Relaxed structures: Fm-3m SrF2(111) on Pm-3m CsPbF3(100)

5 cells of SrF2(111) on 3 of CsPbF3(100), with [1-21] along [011]; the film is strained by −0.2% and −4.0% in the plane and +2.1% along its normal. The learned potential PET-MAD placed the film on the substrate, for up to three pairs of terminations. DFT then relaxed up to 6 Å on each side of the interface, with the rest of the substrate held and the rest of the film rigid, and the same atoms of each slab alone.

The interface (12 Cs, 96 F, 12 Pb and 30 Sr atoms), relaxed in r2SCAN+rVV10:
150
Lattice="4.8015 4.8015 0 -9.603 4.8015 0 0 0 50.4" pbc="T T F"
Pb -2.411 2.399 6.56
Pb 2.391 2.399 6.56
Pb -2.411 7.2 6.56
F -0.001 2.4 6.97
F -7.214 4.804 6.97
F -2.412 4.804 6.97
F 2.389 4.804 6.97
F -4.803 7.201 6.97
F -0.001 7.201 6.97
F -2.404 2.399 8.768
F 2.397 2.399 8.768
F -2.404 7.201 8.768
Cs -4.807 4.801 8.909
Cs -0.005 4.801 8.909
Cs 4.796 4.801 8.909
F -4.801 2.401 11.259
Pb -2.401 2.401 11.259
F 0 2.401 11.259
Pb 2.401 2.401 11.259
F -7.202 4.801 11.259
F -2.401 4.801 11.259
F 2.401 4.801 11.259
F -4.801 7.202 11.259
Pb -2.401 7.202 11.259
Cs 0 0 13.659
F -2.401 2.401 13.659
F 2.401 2.401 13.659
Cs -4.801 4.801 13.659
Cs 0 4.801 13.659
F -2.401 7.202 13.659
F -4.801 2.401 16.06
Pb -2.401 2.401 16.06
F 0 2.401 16.06
Pb 2.401 2.401 16.06
F -7.202 4.801 16.06
F -2.401 4.801 16.06
F 2.401 4.801 16.06
F -4.801 7.202 16.06
Pb -2.401 7.202 16.06
Cs 0 0 18.461
F -2.401 2.401 18.461
F 2.401 2.401 18.461
Cs -4.801 4.801 18.461
Cs 0 4.801 18.461
F -2.401 7.202 18.461
F -2.351 4.696 20.426
F -4.913 7.246 20.41
F -7.19 4.69 20.5
F -0.12 7.195 20.491
F -0.108 2.52 20.723
F 2.544 4.696 20.726
Pb -2.447 7.155 20.773
Pb -2.427 2.414 20.85
Pb -7.181 7.174 20.852
Cs -4.851 4.728 22.628
Cs -0.169 4.972 22.748
Cs -4.632 9.438 22.74
F -2.475 3.329 23.211
F -6.233 7.109 23.201
F -2.012 7.53 23.223
F -7.529 5.086 25.041
F -3.627 5.936 25.017
F -0.428 3.134 25.131
F 3.178 4.332 25.136
F 0.323 6.835 25.053
Sr -2.85 3.725 25.779
Sr -5.837 6.714 25.779
Sr -1.977 7.586 25.761
Sr 0.02 0.962 26.175
Sr 1.003 4.777 26.173
F -5.16 4.406 26.671
F -1.302 5.371 26.786
F -4.188 8.261 26.786
F -2.202 1.635 26.924
F 1.677 2.557 26.924
F -2.929 3.783 28.431
F -5.779 6.633 28.431
F -1.959 7.602 28.408
F -0.016 0.889 28.56
F 0.93 4.743 28.559
Sr -5.144 4.418 29.259
Sr -1.329 5.396 29.329
Sr -4.166 8.232 29.331
Sr -2.263 1.582 29.405
Sr 1.623 2.497 29.405
F -0.64 3.16 30.223
F 3.201 4.12 30.223
F -7.362 5.08 30.223
F -3.521 6.04 30.223
F 0.32 7.001 30.223
F -2.272 1.53 31.875
F 1.57 2.491 31.875
F -5.152 4.411 31.875
F -1.311 5.371 31.875
F -4.192 8.252 31.875
Sr -0.655 3.146 32.75
Sr 3.186 4.106 32.75
Sr -7.378 5.066 32.75
Sr -3.536 6.027 32.75
Sr 0.305 6.987 32.75
F 0 0.919 33.625
F -2.881 3.8 33.625
F 0.961 4.76 33.625
F -5.761 6.681 33.625
F -1.92 7.641 33.625
F -0.671 3.131 35.277
F 3.17 4.091 35.277
F -7.393 5.051 35.277
F -3.552 6.012 35.277
F 0.289 6.972 35.277
Sr -0.015 0.905 36.152
Sr -2.896 3.786 36.152
Sr 0.945 4.746 36.152
Sr -5.777 6.667 36.152
Sr -1.936 7.627 36.152
F -2.24 1.559 37.027
F 1.601 2.519 37.027
F -5.121 4.44 37.027
F -1.28 5.4 37.027
F -4.161 8.281 37.027
F -0.031 0.89 38.679
F -2.912 3.771 38.679
F 0.929 4.731 38.679
F -5.793 6.652 38.679
F -1.951 7.612 38.679
Sr -2.26 1.546 39.557
Sr 1.581 2.506 39.557
Sr -5.141 4.427 39.557
Sr -1.3 5.387 39.557
Sr -4.181 8.268 39.557
F -0.637 3.161 40.438
F 3.204 4.122 40.438
F -7.36 5.082 40.438
F -3.518 6.042 40.438
F 0.323 7.003 40.438
F -2.275 1.523 42.058
F 1.566 2.484 42.058
F -5.156 4.404 42.058
F -1.315 5.364 42.058
F -4.196 8.245 42.058
Sr -0.66 3.137 42.944
Sr 3.181 4.097 42.944
Sr -7.382 5.057 42.944
Sr -3.541 6.018 42.944
Sr 0.3 6.978 42.944
F -0.008 0.907 43.813
F -2.889 3.788 43.813
F 0.952 4.748 43.813
F -5.77 6.669 43.813
F -1.928 7.629 43.813

The strained slab of Fm-3m SrF2(111) alone (60 F and 30 Sr atoms), relaxed in r2SCAN+rVV10:
90
Lattice="4.8015 4.8015 0 -9.603 4.8015 0 0 0 32" pbc="T T F"
F -0.655 3.141 6.637
F 3.186 4.102 6.637
F -7.377 5.062 6.637
F -3.536 6.022 6.637
F 0.305 6.982 6.637
Sr -0.007 0.909 7.508
Sr -2.888 3.79 7.508
Sr 0.954 4.75 7.508
Sr -5.769 6.671 7.508
Sr -1.927 7.631 7.508
F -2.232 1.563 8.392
F 1.61 2.523 8.392
F -5.112 4.444 8.392
F -1.271 5.404 8.392
F -4.152 8.285 8.392
F -0.028 0.889 10.012
F -2.909 3.77 10.012
F 0.932 4.731 10.012
F -5.79 6.651 10.012
F -1.949 7.612 10.012
Sr -2.254 1.545 10.893
Sr 1.587 2.505 10.893
Sr -5.135 4.426 10.893
Sr -1.294 5.386 10.893
Sr -4.175 8.267 10.893
F -0.637 3.161 11.772
F 3.204 4.121 11.772
F -7.359 5.081 11.772
F -3.518 6.042 11.772
F 0.323 7.002 11.772
F -2.269 1.532 13.424
F 1.572 2.492 13.424
F -5.15 4.412 13.424
F -1.309 5.373 13.424
F -4.19 8.254 13.424
Sr -0.653 3.147 14.3
Sr 3.188 4.107 14.3
Sr -7.375 5.068 14.3
Sr -3.534 6.028 14.3
Sr 0.307 6.988 14.3
F 0.003 0.92 15.174
F -2.878 3.801 15.174
F 0.963 4.761 15.174
F -5.759 6.682 15.174
F -1.918 7.642 15.174
F -0.669 3.132 16.826
F 3.173 4.092 16.826
F -7.391 5.053 16.826
F -3.549 6.013 16.826
F 0.292 6.973 16.826
Sr -0.013 0.906 17.702
Sr -2.894 3.787 17.702
Sr 0.948 4.748 17.702
Sr -5.774 6.668 17.702
Sr -1.933 7.629 17.702
F -2.238 1.56 18.576
F 1.603 2.521 18.576
F -5.119 4.441 18.576
F -1.278 5.402 18.576
F -4.159 8.283 18.576
F -0.028 0.891 20.228
F -2.909 3.772 20.228
F 0.932 4.733 20.228
F -5.79 6.653 20.228
F -1.949 7.613 20.228
Sr -2.258 1.547 21.106
Sr 1.584 2.508 21.106
Sr -5.138 4.428 21.106
Sr -1.297 5.389 21.106
Sr -4.178 8.27 21.106
F -0.635 3.163 21.987
F 3.206 4.123 21.987
F -7.357 5.083 21.987
F -3.516 6.044 21.987
F 0.325 7.004 21.987
F -2.273 1.525 23.608
F 1.569 2.485 23.608
F -5.154 4.405 23.608
F -1.312 5.366 23.608
F -4.193 8.247 23.608
Sr -0.658 3.138 24.493
Sr 3.183 4.098 24.493
Sr -7.38 5.059 24.493
Sr -3.539 6.019 24.493
Sr 0.302 6.979 24.493
F -0.005 0.909 25.363
F -2.886 3.789 25.363
F 0.955 4.75 25.363
F -5.767 6.67 25.363
F -1.926 7.631 25.363

The interface (12 Cs, 96 F, 12 Pb and 30 Sr atoms), relaxed in r2SCAN+rVV10:
150
Lattice="4.8015 4.8015 0 -9.603 4.8015 0 0 0 51.2" pbc="T T F"
F -2.426 2.401 6.691
F 2.376 2.401 6.691
F -2.426 7.202 6.691
Cs -9.581 4.804 6.855
Cs -4.78 4.804 6.855
Cs 0.022 4.804 6.855
F 0.057 2.371 8.877
F -7.257 4.824 8.882
F -2.455 4.824 8.882
F 2.346 4.824 8.882
F -4.745 7.172 8.877
F 0.057 7.172 8.877
Pb -2.368 2.416 8.99
Pb -7.169 7.218 8.99
Pb -2.368 7.218 8.99
Cs 0 0 11.531
F -2.401 2.401 11.531
F 2.401 2.401 11.531
Cs -4.801 4.801 11.531
Cs 0 4.801 11.531
F -2.401 7.202 11.531
F -4.801 2.401 13.932
Pb -2.401 2.401 13.932
F 0 2.401 13.932
Pb 2.401 2.401 13.932
F -7.202 4.801 13.932
F -2.401 4.801 13.932
F 2.401 4.801 13.932
F -4.801 7.202 13.932
Pb -2.401 7.202 13.932
Cs 0 0 16.332
F -2.401 2.401 16.332
F 2.401 2.401 16.332
Cs -4.801 4.801 16.332
Cs 0 4.801 16.332
F -2.401 7.202 16.332
F -4.801 2.401 18.733
Pb -2.401 2.401 18.733
F 0 2.401 18.733
Pb 2.401 2.401 18.733
F -7.202 4.801 18.733
F -2.401 4.801 18.733
F 2.401 4.801 18.733
F -4.801 7.202 18.733
Pb -2.401 7.202 18.733
Cs -0.01 4.788 20.963
Cs -0.012 0.083 21.109
F 2.034 2.41 21.148
Cs -4.715 4.793 21.102
F -2.389 6.824 21.147
F -2.095 2.691 21.304
F 0.155 7.098 22.742
F 2.289 4.944 22.753
F -7.132 4.95 22.867
F -4.642 7.264 22.879
Pb -7.168 7.2 23.37
Pb -2.391 7.23 23.368
Pb -2.487 2.308 23.472
F 0.158 2.045 23.807
F -2.728 4.947 23.805
F -4.446 3.169 25.762
F -0.531 4.238 25.774
F 3.202 5.121 25.766
F -7.19 6.126 25.775
F -3.442 7.182 25.779
Sr 0.072 1.976 26.454
Sr -2.79 4.843 26.454
Sr -6.588 3.924 26.714
Sr 1.017 5.783 26.711
Sr -5.645 7.781 26.712
F -2.137 2.632 27.438
F 1.698 3.542 27.512
F -8.834 4.601 27.501
F -4.968 5.536 27.501
F -1.223 6.467 27.512
F 0.06 1.961 29.103
F -2.805 4.827 29.102
F 1.03 5.796 29.147
F -6.639 3.892 29.151
F -5.676 7.73 29.15
Sr -2.143 2.624 29.976
Sr 1.678 3.56 30.011
Sr -8.878 4.563 30.014
Sr -5.005 5.492 30.015
Sr -1.206 6.444 30.011
F -4.376 3.271 30.877
F -0.535 4.231 30.877
F 3.306 5.191 30.877
F -7.257 6.152 30.877
F -3.416 7.112 30.877
F -2.167 2.602 32.529
F 1.675 3.562 32.529
F -8.889 4.522 32.529
F -5.047 5.483 32.529
F -1.206 6.443 32.529
Sr -4.392 3.257 33.404
Sr -0.55 4.218 33.404
Sr 3.291 5.178 33.404
Sr -7.272 6.138 33.404
Sr -3.431 7.098 33.404
F 0.105 1.99 34.279
F -6.617 3.911 34.279
F -2.776 4.871 34.279
F 1.066 5.832 34.279
F -5.657 7.752 34.279
F -4.407 3.242 35.931
F -0.566 4.202 35.931
F 3.275 5.163 35.931
F -7.288 6.123 35.931
F -3.447 7.083 35.931
Sr 0.09 1.977 36.807
Sr -6.632 3.897 36.807
Sr -2.791 4.858 36.807
Sr 1.05 5.818 36.807
Sr -5.672 7.739 36.807
F -2.135 2.631 37.681
F 1.706 3.591 37.681
F -8.857 4.551 37.681
F -5.016 5.512 37.681
F -1.175 6.472 37.681
F 0.074 1.962 39.333
F -6.648 3.882 39.333
F -2.807 4.843 39.333
F 1.034 5.803 39.333
F -5.688 7.723 39.333
Sr -2.155 2.618 40.211
Sr 1.686 3.578 40.211
Sr -8.877 4.538 40.211
Sr -5.036 5.499 40.211
Sr -1.195 6.459 40.211
F -4.374 3.273 41.092
F -0.533 4.233 41.092
F 3.309 5.193 41.092
F -7.255 6.154 41.092
F -3.413 7.114 41.092
F -2.17 2.595 42.713
F 1.671 3.555 42.713
F -8.892 4.515 42.713
F -5.051 5.476 42.713
F -1.21 6.436 42.713
Sr -4.397 3.248 43.598
Sr -0.555 4.208 43.598
Sr 3.286 5.169 43.598
Sr -7.278 6.129 43.598
Sr -3.436 7.089 43.598
F 0.097 1.979 44.468
F -6.625 3.9 44.468
F -2.784 4.86 44.468
F 1.057 5.82 44.468
F -5.665 7.741 44.468
